Relaxed crystal structures

Ba7PbLa16Cu4Pt4O40 (P1), relaxed in r2SCAN+U:
{"group": "P1", "cell": {"a": 11.355, "b": 11.361, "c": 11.428, "alpha": 74.34, "beta": 105.58, "gamma": 62.59}, "sites": [["Pb", "1a", 0.9464, 0.2773, 0.7477], ["Ba", "1a", 0.2516, 0.0018, 0.2511], ["Ba", "1a", 0.5004, 0.249, 0.2491], ["Ba", "1a", 0.7478, -0.002, 0.7505], ["Ba", "1a", 0.0002, 0.7502, 0.2493], ["Ba", "1a", 0.2455, 0.5027, 0.7481], ["Ba", "1a", 0.4972, 0.755, 0.7512], ["Ba", "1a", 0.7501, 0.5002, 0.2505], ["La", "1a", 0.6627, 0.1638, 0.0002], ["La", "1a", 0.3337, 0.8399, -0.0014], ["La", "1a", 0.4038, 0.0938, 0.8223], ["La", "1a", 0.5904, 0.91, 0.177], ["La", "1a", 0.1616, 0.1651, 0.5027], ["La", "1a", 0.8363, 0.8369, 0.4998], ["La", "1a", 0.9123, 0.0871, 0.3231], ["La", "1a", 0.0868, 0.9153, 0.6781], ["La", "1a", 0.6642, 0.6656, 0.4983], ["La", "1a", 0.3362, 0.3356, 0.4988], ["La", "1a", 0.4115, 0.5888, 0.3222], ["La", "1a", 0.5783, 0.4161, 0.6749], ["La", "1a", 0.1643, 0.6634, 0], ["La", "1a", 0.8376, 0.335, 0.0044], ["La", "1a", 0.9158, 0.5871, 0.8235], ["La", "1a", 0.088, 0.4112, 0.1776], ["Cu", "1a", 0.0023, -0.0004, -0.0005], ["Cu", "1a", 0.4999, -0.0006, 0.5013], ["Cu", "1a", 0.0015, 0.4994, 0.5012], ["Cu", "1a", 0.4997, 0.5009, -0.0002], ["Pt", "1a", 0.2513, 0.2483, 0.0019], ["Pt", "1a", 0.7514, 0.2479, 0.5019], ["Pt", "1a", 0.2507, 0.7508, 0.5003], ["Pt", "1a", 0.7498, 0.7497, 0.0003], ["O", "1a", 0.2608, -0.0092, 0.7511], ["O", "1a", 0.5047, 0.7421, 0.2558], ["O", "1a", 0.4513, 0.0531, 0.639], ["O", "1a", 0.5509, 0.9478, 0.3633], ["O", "1a", 0.8111, 0.6866, 0.363], ["O", "1a", 0.1977, 0.3179, 0.6343], ["O", "1a", 0.6993, 0.9441, -0.0001], ["O", "1a", 0.312, 0.0483, 0.0128], ["O", "1a", 0.5578, 0.7969, 0.004], ["O", "1a", 0.4429, 0.2032, -0.0019], ["O", "1a", 0.7491, -0.0005, 0.2485], ["O", "1a", -0.002, 0.7525, 0.7479], ["O", "1a", 0.9448, 0.0525, 0.1332], ["O", "1a", 0.0517, 0.9407, 0.866], ["O", "1a", 0.3103, 0.6885, 0.8623], ["O", "1a", 0.6872, 0.3104, 0.1377], ["O", "1a", 0.2022, 0.9445, 0.4995], ["O", "1a", 0.7931, 0.0593, 0.4952], ["O", "1a", 0.0552, 0.8036, 0.4983], ["O", "1a", 0.9419, 0.1955, 0.4929], ["O", "1a", 0.2493, 0.4996, 0.2497], ["O", "1a", 0.5065, 0.2497, 0.753], ["O", "1a", 0.4483, 0.5511, 0.1376], ["O", "1a", 0.5549, 0.4512, 0.863], ["O", "1a", 0.821, 0.1953, 0.8564], ["O", "1a", 0.1895, 0.8113, 0.1397], ["O", "1a", 0.7112, 0.4355, 0.5128], ["O", "1a", 0.2979, 0.5576, 0.4987], ["O", "1a", 0.5566, 0.3024, 0.5023], ["O", "1a", 0.4481, 0.6961, 0.5051], ["O", "1a", 0.7656, 0.4868, 0.7508], ["O", "1a", -0.0009, 0.2498, 0.249], ["O", "1a", 0.9517, 0.5573, 0.6361], ["O", "1a", 0.0479, 0.4473, 0.3617], ["O", "1a", 0.3106, 0.1878, 0.3635], ["O", "1a", 0.6876, 0.8085, 0.639], ["O", "1a", 0.1963, 0.446, -0.0042], ["O", "1a", 0.7988, 0.5572, -0.003], ["O", "1a", 0.0593, 0.2957, 0.0055], ["O", "1a", 0.943, 0.7011, -0.0015]]}

Ba7SrLa16Cu4Pt4O40 (C2/m), relaxed in r2SCAN+U:
{"group": "C2/m", "cell": {"a": 19.359, "b": 11.793, "c": 13.74, "beta": 134.77}, "sites": [["Ba", "2a", 0, 0, 0], ["Ba", "2b", 0, 0.5, 0], ["Ba", "2c", 0, 0, 0.5], ["Ba", "4i", 0.2496, 0, 0.5002], ["Ba", "4i", 0.2496, 0, 0.9996], ["Sr", "2d", 0, 0.5, 0.5], ["La", "8j", 0.0863, 0.25, 0.2502], ["La", "8j", 0.0856, 0.2509, 0.7491], ["La", "8j", 0.1614, 0.2501, 0.0728], ["La", "8j", 0.1611, 0.2514, 0.5732], ["Cu", "4i", 0.0001, 0, 0.7498], ["Cu", "4i", 0.4995, 0, 0.2505], ["Pt", "4i", 0.2499, 0, 0.7499], ["Pt", "4i", 0.2511, 0, 0.2516], ["O", "4e", 0.25, 0.25, 0], ["O", "4f", 0.25, 0.25, 0.5], ["O", "4g", 0, 0.25, 0], ["O", "4h", 0, 0.2534, 0.5], ["O", "8j", 0.0679, 0.3813, 0.3889], ["O", "8j", 0.0687, 0.1199, 0.388], ["O", "8j", 0.0687, 0.1197, 0.8878], ["O", "8j", 0.0685, 0.3802, 0.8875], ["O", "8j", 0.1753, 0.3796, 0.7467], ["O", "8j", 0.1773, 0.1221, 0.7491], ["O", "8j", 0.1777, 0.1218, 0.2496], ["O", "8j", 0.1776, 0.3782, 0.2496]]}
